Relaxed structures: In0.3125Ga0.6875As0.375Sb0.625/In0.1875Al0.6875Ga0.125As0.125Sb0.875 on InAs(001)

Each layer is strained to the substrate's lattice, and an alloy is one quasirandom cell.

Bulk In0.1875Al0.6875Ga0.125As0.125Sb0.875, strained in its (001) plane (11 Al, 2 As, 2 Ga, 3 In and 14 Sb atoms), relaxed in r2SCAN+rVV10:
32
Lattice="8.6069 0 0 0 8.6069 0 0 0 12.4782" pbc="T T T"
Al 4.312 0.037 0.836
In 8.601 0.016 0.8
Al 4.329 4.277 0.802
Al 8.579 4.289 0.774
Sb 2.145 4.288 2.352
Sb 6.463 4.268 2.365
Sb 2.211 0.02 2.459
Sb 6.395 0.038 2.467
Ga 2.181 6.438 3.925
Al 6.433 6.426 3.896
Al 2.067 2.174 4.018
Al 6.547 2.186 4
As 8.587 2.224 5.407
Sb 8.602 6.378 5.409
Sb 4.333 2.137 5.476
Sb 4.319 6.468 5.501
Ga 8.583 4.203 6.914
In 8.513 0.087 6.997
Al 4.319 4.287 6.988
Al 4.423 0.018 7.087
Sb 2.133 4.199 8.448
Sb 6.465 4.291 8.529
As 6.385 0.014 8.62
Sb 2.225 0.09 8.552
Al 6.422 2.071 10.038
Al 6.429 6.54 10.02
Al 2.173 2.176 10.138
In 2.164 6.417 10.118
Sb 8.579 2.219 11.592
Sb 4.322 2.15 11.69
Sb 8.489 6.389 11.662
Sb 4.407 6.469 11.771

A superlattice of the two layers (17 Al, 14 As, 21 Ga, 10 In and 34 Sb atoms), relaxed in r2SCAN:
96
Lattice="8.6069 0 0 0 8.6069 0 0 0 36.8835" pbc="T T T"
Ga 0.105 0.114 0.696
Ga 4.193 0.057 0.736
Ga 0.096 4.198 0.754
Ga 4.193 4.248 0.803
As 2.147 0.126 2.147
Sb 6.451 0.045 2.165
As 2.154 4.179 2.208
Sb 6.433 4.266 2.238
In 2.205 6.48 3.593
Ga 2.173 2.126 3.667
Ga 6.368 6.488 3.672
Ga 6.436 2.124 3.796
As 0.02 2.142 5.05
As 4.288 2.059 5.134
As 4.383 6.558 5.137
Sb 8.503 6.457 5.167
In 4.339 4.314 6.6
Ga 4.338 8.606 6.6
In 8.576 0.13 6.743
In 8.565 4.165 6.739
Sb 2.281 8.554 8.259
Sb 6.327 0.047 8.4
Sb 2.189 4.371 8.359
Sb 6.403 4.261 8.503
Ga 2.174 6.491 9.892
In 2.269 2.129 9.984
Ga 6.432 6.484 9.96
Ga 6.309 2.126 10.065
Sb 8.532 2.129 11.533
Sb 0.038 6.488 11.481
Sb 4.267 6.47 11.508
As 4.356 2.138 11.572
Ga 4.245 0.111 13
Ga 4.242 4.195 12.95
Ga 0.07 4.305 13.035
Ga 0.073 0.007 13.092
As 2.191 0.127 14.424
As 2.198 4.192 14.372
Sb 6.41 4.306 14.492
Sb 6.426 0.01 14.551
In 2.286 6.447 15.813
Ga 2.176 2.18 15.887
Ga 6.303 6.441 16.038
Ga 6.442 2.181 16.068
As 0.052 2.246 17.304
As 4.263 2.158 17.392
Sb 8.568 6.361 17.368
As 4.33 6.458 17.531
Al 4.293 0.051 18.818
Al 4.286 4.257 18.806
In 0.034 0.105 18.852
Al 0.043 4.178 18.858
Sb 6.455 4.238 20.365
Sb 2.245 0.035 20.525
Sb 6.383 0.05 20.47
Sb 2.179 4.259 20.46
Al 6.437 6.417 21.902
Ga 2.188 6.442 21.988
Al 2.093 2.158 22.125
Al 6.529 2.179 22.05
As 8.579 2.214 23.477
Sb 8.593 6.377 23.463
Sb 4.349 2.129 23.587
Sb 4.34 6.465 23.56
Ga 8.582 4.201 24.994
In 8.514 0.077 25.086
Al 4.326 4.294 25.081
Al 4.431 0.002 25.187
Sb 2.135 4.201 26.553
Sb 6.468 4.291 26.634
As 6.387 0.006 26.729
Sb 2.23 0.081 26.666
Al 6.427 6.537 28.138
Al 6.423 2.067 28.153
Al 2.179 2.176 28.264
In 2.169 6.411 28.256
Sb 8.572 2.21 29.725
Sb 4.337 2.151 29.837
Sb 8.477 6.393 29.794
Sb 4.422 6.461 29.92
In 8.583 0.01 31.436
Al 8.55 4.291 31.384
Al 4.333 0.034 31.473
Al 4.358 4.275 31.456
Sb 2.122 4.291 32.937
Sb 2.214 0.014 33.075
Sb 6.487 4.276 33.071
Sb 6.396 0.026 33.159
Ga 2.167 6.419 34.531
Al 2.04 2.189 34.603
Al 6.451 6.432 34.649
Al 6.577 2.174 34.714
As 0.046 2.172 36.122
Sb 4.27 2.185 36.073
Sb 0.066 6.443 36.143
Sb 4.247 6.427 36.168
